Relaxed surfaces of Li3PSe4 (Pmn21)

Miller indices refer to the conventional cell with roughly a = 8.1 Å, b = 6.9 Å, c = 6.4 Å. A slab's termination, or an adsorbate's site, needn't be the most stable one. Unless it was free, the lattice is the bulk crystal's, which may come from another functional.

A (110) slab (12 Li, 4 P and 16 Se atoms), relaxed in r2SCAN+rVV10:
32
Lattice="6.5143 0 0 0 10.6404 0 0 0 23.4719" pbc="T T F"
Se 0.72 10.202 6.998
Se 3.973 7.205 7.423
Li 3.099 9.582 7.681
Li 6.353 8.013 7.789
Li 3.259 3.088 8.197
Se 0.737 2.868 8.336
P 0.058 0.819 8.673
Se 4.332 0.899 8.696
Se 1.085 6.571 9.385
P 3.302 6.68 9.444
Se 4.054 4.668 9.971
Li 0.081 4.437 10.2
Se 0.746 0.001 10.635
Li 3.297 10.603 10.808
Se 4.039 8.149 10.927
Li 0.103 8.117 11.134
Li 3.36 3.866 12.338
Se 0.782 3.833 12.545
Li 0.04 1.38 12.664
Se 4.003 1.341 12.837
Li 3.338 7.545 13.272
Se 0.797 7.315 13.501
P 0.045 5.303 14.028
Se 4.342 5.412 14.087
Se 1.075 0.443 14.776
P 3.315 0.523 14.799
Se 3.994 9.115 15.136
Li 0.002 8.894 15.275
Li 3.096 3.969 15.683
Li 6.356 2.4 15.791
Se 0.716 4.777 16.049
Se 3.977 1.781 16.474

A (010) slab (12 Li, 4 P and 16 Se atoms), relaxed in r2SCAN+rVV10:
32
Lattice="6.5143 0 0 0 8.1216 0 0 0 25.5472" pbc="T T F"
Se 3.882 2.248 6.895
Se 3.882 5.873 6.895
Li 6.287 2.064 7.566
Li 6.287 6.057 7.566
P 3.293 4.061 7.989
Se 1.072 4.061 8.124
Li 3.397 0 8.295
Se 0.79 0 8.555
Se 4.13 4.061 10.056
Li 0.172 4.061 10.46
P 0.045 0 10.639
Se 4.347 0 10.693
Li 3.298 2.142 11.418
Li 3.298 5.98 11.418
Se 0.786 1.797 11.688
Se 0.786 6.325 11.688
Se 4.043 2.264 13.859
Se 4.043 5.858 13.859
Li 0.041 1.919 14.129
Li 0.041 6.203 14.129
Se 1.09 4.061 14.854
P 3.303 4.061 14.908
Li 3.429 0 15.087
Se 0.873 0 15.491
Se 4.047 4.061 16.992
Li 0.14 4.061 17.253
Se 4.329 0 17.423
P 0.036 0 17.559
Li 3.03 1.996 17.981
Li 3.03 6.125 17.981
Se 0.625 1.813 18.652
Se 0.625 6.309 18.652

A (120) slab (24 Li, 8 P and 32 Se atoms), relaxed in r2SCAN+rVV10:
64
Lattice="6.5143 0 0 0 17.638 0 0 0 27.634" pbc="T T F"
Se 3.951 4.241 6.893
Se 0.713 7.272 7.353
Li 6.317 4.95 7.462
Li 3.099 6.46 7.796
Se 3.871 0.978 8.433
P 3.289 3.084 8.637
Se 1.062 3.174 8.646
Li 6.296 1.119 9.025
P 0.057 7.98 9.323
Se 4.328 8.03 9.383
Li 3.241 10.278 9.51
Se 0.722 10.044 9.596
Se 3.879 14.642 10.077
Se 4.083 4.019 10.502
Li 3.373 17.198 10.593
Li 6.266 15.008 10.743
Li 0.157 4.089 10.819
Se 0.781 17.277 10.774
Li 3.304 6.396 11.011
Se 0.761 6.659 10.98
Se 4.094 11.384 11.593
P 3.308 13.447 11.826
Li 0.107 11.016 11.855
Se 1.098 13.296 11.891
Li 3.32 2.799 12.543
P 0.045 0.479 12.684
Se 4.349 0.541 12.748
Se 0.805 2.541 12.905
Se 4.027 7.215 13.297
Li 0.045 7.481 13.285
Li 3.429 9.835 13.591
Se 4.115 14.288 13.711
Se 0.858 9.769 13.923
Li 0.172 14.222 14.043
Li 3.303 16.576 14.349
Se 0.77 16.842 14.337
Se 4.062 3.878 14.729
Se 1.092 5.878 14.886
P 3.302 5.94 14.95
Li 0.063 3.62 15.09
Se 4.355 10.761 15.743
P 0.051 10.61 15.808
Li 3.365 13.041 15.779
Se 0.837 12.673 16.041
Li 0.047 0.023 16.622
Se 4.018 17.398 16.654
Li 3.414 2.33 16.815
Se 4.038 6.78 16.86
Li 3.009 9.049 16.891
Li 0.116 6.859 17.041
Se 0.826 2.4 17.132
Se 0.622 9.415 17.557
Se 3.979 14.013 18.038
Li 6.498 13.779 18.124
Se 1.071 16.027 18.251
P 3.314 16.077 18.311
Li 3.039 5.3 18.609
Se 4.319 3.245 18.988
P 0.032 3.335 18.997
Se 0.614 5.441 19.201
Li 6.356 17.597 19.838
Li 3.06 1.469 20.172
Se 3.971 16.785 20.281
Se 0.693 2.178 20.741

A (230) slab (36 Li, 12 P and 48 Se atoms), relaxed in r2SCAN+rVV10 with the first 48 atoms held:
96
Lattice="6.5143 0 0 0 27.9763 0 0 0 27.841" pbc="T T F"
P 0.004 18.147 11.032
Se 0.729 20.236 11.047
Se 3.986 24.884 11.021
Li 6.496 25.216 11.025
Li 3.349 27.48 11.046
Li 6.496 11.108 11.093
Se 4.306 18.182 11.095
Se 0.762 27.581 11.224
Se 4.02 14.384 12.626
Li 3.239 2.88 12.757
Li 0.092 14.484 12.804
Li 3.239 16.748 12.824
Se 0.729 17.08 12.828
Se 3.986 21.728 12.802
Se 1.048 23.782 12.755
P 3.261 23.817 12.817
P 0.004 0.623 13.028
Se 0.729 2.712 13.043
Se 3.986 7.36 13.017
Li 6.496 7.692 13.021
Li 3.349 9.955 13.041
Se 4.306 0.658 13.09
Li 6.496 21.56 13.089
Se 0.762 10.056 13.22
Se 4.02 24.835 14.621
Se 3.986 4.204 14.798
Se 1.048 6.257 14.751
P 3.261 6.292 14.813
Li 3.239 13.331 14.752
Li 0.092 24.936 14.8
Li 3.239 27.2 14.82
Se 0.729 27.532 14.824
P 0.004 11.074 15.024
Se 0.729 13.163 15.039
Se 3.986 17.811 15.013
Li 6.496 18.143 15.017
Li 3.349 20.407 15.037
Li 6.496 4.035 15.084
Se 4.306 11.109 15.086
Se 0.762 20.508 15.215
Se 4.02 7.31 16.617
Se 1.048 16.709 16.746
Li 3.239 23.783 16.748
Li 0.092 7.411 16.795
Li 3.239 9.675 16.816
Se 0.729 10.007 16.82
Se 3.986 14.655 16.794
P 3.261 16.744 16.809
Se 3.903 3.788 6.944
Se 0.656 6.834 7.087
Li 6.275 4.536 7.395
Li 3.039 6.078 7.606
Se 3.817 0.682 8.755
P 3.234 2.8 8.786
Se 1.008 2.903 8.768
Li 3.15 9.992 8.872
P 6.509 7.744 8.973
Se 4.266 7.768 9.048
Se 0.635 9.832 8.992
Se 3.933 14.267 8.96
Se 0.669 17.248 9.135
Li 6.21 0.949 9.416
Li 6.327 14.943 9.401
Li 3.086 16.577 9.566
Se 4.02 3.881 10.572
Li 0.101 4.066 10.822
Li 3.249 6.303 10.833
Se 0.709 6.629 10.773
Se 1.045 13.318 10.787
P 3.263 13.331 10.831
Li 3.217 20.412 10.835
Se 3.975 11.242 10.877
Li 6.506 0.612 17.008
Li 3.358 2.849 17.019
Li 6.474 14.48 17.006
P 0.006 21.56 17.01
Se 0.718 23.65 16.964
Se 3.966 0.286 17.068
Se 4.302 21.573 17.054
Se 0.763 3.034 17.269
Li 6.343 18.315 18.275
Li 2.953 5.966 18.425
Li 3.07 19.948 18.44
Se 3.926 17.643 18.706
Se 3.892 25.06 18.849
Se 1.009 27.123 18.793
Se 0.676 20.624 18.881
P 3.252 27.148 18.868
Li 6.407 24.899 18.969
Se 4.265 4.012 19.073
P 6.491 4.115 19.055
Se 0.56 6.233 19.086
Li 6.296 0.837 20.235
Li 3.018 2.379 20.446
Se 3.913 0.081 20.754
Se 0.646 3.127 20.897
